Relaxed point defects in VPO5 (Cc)

Each is one defect in a periodic cell, named by the atoms that it adds and removes. Nearby atoms may have rearranged, and its site needn't be the most stable one. Unless it was free, the lattice is the bulk crystal's, which may come from another functional.

Hf in place of one V atom (HfO50P10V9, charge -1), loosely relaxed in r2SCAN:
70
Lattice="-3.2408 6.9433 6.4873 6.8614 3.4717 -6.4663 -4.0002 6.9433 -6.5293" pbc="T T T"
V 1.285 8.846 -9.775
O -0.42 8.665 -9.066
O 2.071 9.385 -8.496
O 0.975 12.15 -7.806
O 2.73 6.893 -7.265
O -0.867 10.399 -7.284
V 3.283 8.521 -6.482
V -0.369 12.039 -6.487
O -0.152 6.93 -6.184
O -0.103 13.874 -6.226
O 4.99 5.266 -5.768
O 1.562 8.673 -5.775
O -2.059 12.263 -5.742
O 0.406 4.549 -5.222
O 4.114 8.01 -5.217
O 0.437 11.506 -5.213
P 3.99 4.334 -5.146
P 0.486 7.826 -5.098
P -3.124 11.378 -5.074
P 0.488 14.763 -5.119
O -3.016 8.109 -4.922
O -0.609 15.667 -4.578
O 2.908 5.215 -4.544
O -0.51 8.792 -4.516
O 4.675 3.486 -4.063
O 1.097 6.96 -3.993
O -2.47 10.553 -3.958
O 1.106 13.917 -4.007
V -2.059 8.774 -3.379
V 1.607 5.33 -3.208
V 1.616 12.237 -3.242
O 1.888 3.503 -2.953
O -1.761 6.905 -3.013
O 1.84 10.427 -2.975
O -5.362 10.472 -2.999
O -1.736 13.947 -2.986
O 3.451 8.574 -2.631
O -0.113 5.126 -2.52
O -3.753 8.647 -2.499
O -0.122 12.109 -2.543
O -1.189 2.332 -1.976
O -1.257 9.196 -2.005
P 2.526 2.606 -1.879
O 2.403 5.857 -1.925
P -1.178 6.043 -1.905
P 2.433 9.457 -1.912
P -4.779 9.562 -1.89
O -4.929 12.821 -1.931
P -1.162 13.025 -1.896
O 1.301 8.577 -1.411
O 1.486 1.669 -1.344
O -2.257 5.122 -1.342
O -2.267 12.146 -1.336
O -0.564 6.858 -0.765
O 3.077 10.213 -0.775
O -4.167 10.419 -0.779
V -0.056 8.554 -0.091
V -3.618 12.047 -0.007
Hf 0.039 1.582 0.061
O 0.144 10.385 0.235
O -3.391 6.88 0.268
O 0.239 3.591 0.371
O -1.774 8.707 0.69
O -5.336 12.212 0.718
O 0.773 8.059 1.186
P -2.798 7.804 1.352
O -3.892 8.708 1.903
O -0.166 5.372 2.067
O -2.171 6.985 2.479
V -1.619 5.344 3.26

Hf in place of one V atom (HfO50P10V9, charge +1), loosely relaxed in r2SCAN:
70
Lattice="-3.2408 6.9433 6.4873 6.8614 3.4717 -6.4663 -4.0002 6.9433 -6.5293" pbc="T T T"
V 1.274 8.842 -9.799
O -0.449 8.652 -9.14
O 2.029 9.367 -8.497
O 1.061 12.101 -7.785
O 2.718 6.925 -7.283
O -0.833 10.373 -7.332
V 3.246 8.549 -6.517
V -0.331 12.007 -6.54
O -0.204 6.956 -6.152
O -0.142 13.846 -6.246
O 4.958 5.252 -5.847
O 1.529 8.703 -5.766
O -2.098 12.158 -5.809
O -3.526 10.13 -5.744
O 4.112 8.029 -5.278
O 0.408 4.567 -5.215
O -3.164 8.787 -5.166
O 0.415 11.507 -5.211
P 0.463 14.746 -5.155
P 3.985 4.338 -5.134
P 0.467 7.847 -5.086
P -2.977 11.386 -4.856
O 2.915 5.241 -4.555
O -0.594 15.682 -4.592
O -0.548 8.81 -4.475
O 4.716 3.535 -4.05
O 1.09 6.99 -3.982
O 1.077 13.87 -4.045
O -2.282 10.721 -3.698
V 1.565 12.224 -3.302
V 1.615 5.36 -3.213
V -1.916 8.877 -3.176
O 1.874 3.531 -2.982
O -1.729 7.027 -2.993
O -5.383 10.411 -3.016
O 1.783 10.393 -2.971
O -1.729 13.932 -3.03
O 3.371 8.476 -2.722
O -0.119 5.178 -2.508
O -3.666 8.695 -2.532
O -0.116 12.112 -2.519
O -1.194 2.337 -2.015
P 2.355 9.339 -1.989
O -5.012 12.772 -1.98
P 2.534 2.618 -1.94
O 2.439 5.843 -1.927
P -1.192 6.079 -1.896
P -4.743 9.562 -1.894
P -1.171 13.047 -1.904
O -1.171 9.314 -1.836
O 1.464 1.701 -1.401
O -2.308 5.163 -1.42
O 1.249 8.492 -1.416
O -2.279 12.191 -1.319
O 3.073 10.068 -0.836
O -4.144 10.433 -0.796
O -0.622 6.864 -0.716
Hf -0.206 1.509 -0.383
V -0.041 8.51 0.007
V -3.611 12.063 0
O -3.404 6.907 0.223
O 0.16 10.332 0.282
O -5.352 12.194 0.701
O -1.754 8.696 0.771
O 0.829 8.008 1.25
P -2.813 7.774 1.348
O -3.923 8.666 1.907
O -0.182 5.274 2.013
O -2.216 6.917 2.462
V -1.692 5.274 3.22

Hf in place of one V atom (HfO50P10V9, charge +3, atomic moments summing to 1.8 μB), loosely relaxed in r2SCAN:
70
Lattice="-3.2408 6.9433 6.4873 6.8614 3.4717 -6.4663 -4.0002 6.9433 -6.5293" pbc="T T T"
V 1.258 8.816 -9.776
O -0.455 8.585 -9.079
O 2.041 9.317 -8.479
O 1.104 12.115 -7.794
O 2.798 6.899 -7.322
O -0.775 10.382 -7.335
V -0.299 12.007 -6.588
V 3.262 8.542 -6.531
O -0.188 13.851 -6.279
O -0.261 6.937 -6.123
O 1.501 8.617 -5.829
O -2.089 12.154 -5.827
O 5.051 5.214 -5.709
O -3.559 10.156 -5.686
O 4.116 8.033 -5.283
O 0.389 4.534 -5.192
O -3.178 8.936 -5.206
O 0.438 11.529 -5.236
P 0.409 14.745 -5.177
P 4.002 4.322 -5.065
P 0.44 7.815 -5.065
P -2.935 11.506 -4.783
O 2.911 5.248 -4.559
O -0.621 15.7 -4.608
O -0.571 8.822 -4.504
O 1.009 13.845 -4.071
O 1.064 6.986 -3.955
O 4.664 3.518 -3.946
O -2.272 10.762 -3.671
V 1.49 12.186 -3.418
V 1.631 5.33 -3.206
V -1.873 8.887 -3.122
O 1.747 10.355 -3.057
O 1.898 3.499 -2.973
O -1.668 7.058 -2.959
O -5.367 10.423 -3.045
O -1.723 13.902 -3.047
O 3.358 8.458 -2.74
O -3.65 8.7 -2.61
O -0.102 5.153 -2.485
O -0.145 12.057 -2.54
O -1.276 2.341 -2.104
P 2.33 9.335 -2.041
O -5.042 12.779 -1.962
P 2.561 2.605 -1.913
O 2.464 5.811 -1.928
P -1.141 6.087 -1.871
P -4.717 9.572 -1.941
P -1.154 13.035 -1.92
O -1.149 9.346 -1.787
O -2.282 5.198 -1.393
O 1.256 8.497 -1.397
O 1.475 1.759 -1.283
O -2.263 12.238 -1.252
O 3.052 10.123 -0.928
O -4.082 10.414 -0.84
O -0.56 6.851 -0.688
Hf -0.331 1.568 -0.54
V -0.001 8.518 0.034
V -3.624 12.016 0.015
O -3.451 6.9 0.238
O 0.202 10.337 0.318
O -1.758 8.668 0.729
O -5.368 12.146 0.666
P -2.823 7.773 1.344
O 0.835 8.015 1.296
O -3.931 8.687 1.875
O -0.178 5.333 2.029
O -2.24 6.937 2.478
V -1.719 5.291 3.237

Hf in place of one V atom (HfO50P10V9, atomic moments summing to 0.8 μB), loosely relaxed in r2SCAN:
70
Lattice="-3.2408 6.9433 6.4873 6.8614 3.4717 -6.4663 -4.0002 6.9433 -6.5293" pbc="T T T"
V 1.306 8.829 -9.757
O -0.406 8.647 -9.056
O 2.08 9.366 -8.47
P -1.432 9.551 -8.389
O 0.994 12.14 -7.831
O -0.82 10.403 -7.276
O 2.728 6.89 -7.245
V 3.264 8.535 -6.47
V -0.338 12.045 -6.486
O -0.117 6.894 -6.225
O -0.09 13.875 -6.228
O 5.004 5.263 -5.682
O 1.537 8.679 -5.741
O -2.031 12.256 -5.737
O 0.426 4.517 -5.239
O 4.107 8.028 -5.212
O 0.474 11.522 -5.208
P 3.986 4.317 -5.087
P 0.464 7.791 -5.116
P -3.112 11.391 -5.079
P 0.5 14.768 -5.123
O -3.092 8.041 -4.992
O -0.63 8.718 -4.599
O -0.586 15.68 -4.574
O 2.899 5.203 -4.508
O 4.682 3.485 -4.008
O 1.051 6.955 -3.981
O -2.469 10.527 -3.984
O 1.112 13.912 -4.006
V -2.015 8.814 -3.305
V 1.618 12.243 -3.267
V 1.587 5.321 -3.186
O -1.756 6.963 -2.967
O 1.826 10.428 -3.003
O -5.372 10.466 -3.029
O -1.71 13.94 -2.986
O 1.871 3.486 -2.91
O -3.755 8.64 -2.597
O 3.444 8.572 -2.639
O -0.141 5.128 -2.517
O -0.093 12.113 -2.532
O -1.173 2.323 -1.973
O -1.23 9.286 -1.975
O 2.381 5.859 -1.91
P -1.179 6.058 -1.879
P 2.418 9.455 -1.94
P -4.778 9.557 -1.933
O -4.93 12.801 -1.933
P -1.146 13.021 -1.887
O 1.296 8.586 -1.402
O -2.245 12.12 -1.355
O 1.549 1.664 -1.265
O -2.268 5.146 -1.33
O 3.054 10.256 -0.821
O -4.127 10.385 -0.824
O -0.543 6.861 -0.743
Hf -0.094 1.687 -0.135
V -0.019 8.538 -0.042
V -3.594 12.011 -0.029
O -3.407 6.896 0.282
O 0.177 10.373 0.275
O 0.239 3.617 0.356
O -1.748 8.7 0.698
O -5.31 12.195 0.709
O 0.813 8.042 1.228
P -2.786 7.809 1.358
O -3.868 8.728 1.917
O -0.147 5.377 2.074
O -2.164 6.992 2.489
V -1.621 5.347 3.251

Hf in place of one V atom (HfO50P10V9, charge +2, atomic moments summing to 0.9 μB), loosely relaxed in r2SCAN:
70
Lattice="-3.2408 6.9433 6.4873 6.8614 3.4717 -6.4663 -4.0002 6.9433 -6.5293" pbc="T T T"
V 1.262 8.805 -9.773
O -0.46 8.599 -9.083
O 2.04 9.314 -8.477
O 1.101 12.098 -7.81
O 2.752 6.897 -7.287
O -0.789 10.385 -7.328
V -0.295 12.023 -6.595
V 3.251 8.54 -6.518
O -0.162 13.856 -6.292
O -0.201 6.94 -6.151
O 1.534 8.685 -5.758
O -2.094 12.17 -5.834
O 5.054 5.216 -5.71
O -3.548 10.156 -5.706
O 4.123 8.033 -5.278
O 0.403 4.558 -5.197
O -3.186 8.932 -5.214
O 0.427 11.54 -5.237
P 0.428 14.759 -5.188
P 4.007 4.311 -5.072
P 0.467 7.83 -5.084
P -2.926 11.503 -4.791
O 2.92 5.23 -4.552
O -0.626 15.682 -4.608
O -0.584 8.792 -4.5
O 1.025 13.847 -4.087
O 4.678 3.508 -3.958
O 1.077 6.983 -3.966
O -2.25 10.752 -3.696
V 1.487 12.192 -3.42
V 1.625 5.345 -3.208
V -1.869 8.871 -3.127
O 1.88 3.505 -2.958
O -5.385 10.425 -3.034
O 1.73 10.357 -3.04
O -1.732 13.902 -3.027
O -1.693 7.046 -2.943
O 3.349 8.465 -2.736
O -3.653 8.722 -2.615
O -0.099 5.168 -2.481
O -0.132 12.083 -2.539
O -1.259 2.347 -2.111
P 2.313 9.332 -2.036
O -5.053 12.784 -1.968
P 2.554 2.611 -1.91
O 2.466 5.822 -1.931
P -1.163 6.069 -1.856
P -4.722 9.582 -1.928
P -1.168 13.027 -1.894
O -1.149 9.334 -1.791
O -2.288 5.152 -1.41
O 1.249 8.481 -1.399
O 1.477 1.747 -1.283
O -2.272 12.176 -1.3
O 3.038 10.119 -0.92
O -4.116 10.425 -0.821
O -0.597 6.847 -0.672
Hf -0.336 1.566 -0.548
V -0.023 8.503 0.039
V -3.606 12.054 0.012
O -3.393 6.902 0.204
O 0.221 10.33 0.306
O -5.36 12.182 0.687
O -1.746 8.702 0.775
P -2.812 7.774 1.329
O 0.826 7.998 1.294
O -3.942 8.658 1.869
O -0.173 5.317 2.034
O -2.236 6.931 2.468
V -1.73 5.291 3.232
